Relaxed crystal structures

MgRhH2 (P4/mmm), relaxed in r2SCAN:
{"group": "P4/mmm", "cell": {"a": 3.435, "c": 3.138}, "sites": [["Mg", "1a", 0, 0, 0], ["Rh", "1d", 0.5, 0.5, 0.5], ["H", "2e", 0, 0.5, 0.5]]}

MgCoH2 (P4/mmm), relaxed in r2SCAN:
{"group": "P4/mmm", "cell": {"a": 3.228, "c": 3.178}, "sites": [["Mg", "1a", 0, 0, 0], ["Co", "1d", 0.5, 0.5, 0.5], ["H", "2e", 0, 0.5, 0.5]]}

MgIr2Si (Fm-3m), relaxed in PBEsol:
{"group": "Fm-3m", "cell": {"a": 5.97}, "sites": [["Mg", "4a", 0, 0, 0], ["Si", "4b", 0.5, 0.5, 0.5], ["Ir", "8c", 0.25, 0.25, 0.25]]}

MgIr2Zn (Fm-3m), relaxed in PBEsol:
{"group": "Fm-3m", "cell": {"a": 6.063}, "sites": [["Mg", "4a", 0, 0, 0], ["Zn", "4b", 0.5, 0.5, 0.5], ["Ir", "8c", 0.25, 0.25, 0.25]]}

MgIrH2 (P4/mmm), relaxed in r2SCAN:
{"group": "P4/mmm", "cell": {"a": 3.484, "c": 3.078}, "sites": [["Mg", "1a", 0, 0, 0], ["Ir", "1d", 0.5, 0.5, 0.5], ["H", "2e", 0, 0.5, 0.5]]}

LiMgPt2 (Fm-3m), relaxed in PBEsol:
{"group": "Fm-3m", "cell": {"a": 6.063}, "sites": [["Mg", "4a", 0, 0, 0], ["Li", "4b", 0.5, 0.5, 0.5], ["Pt", "8c", 0.25, 0.25, 0.25]]}
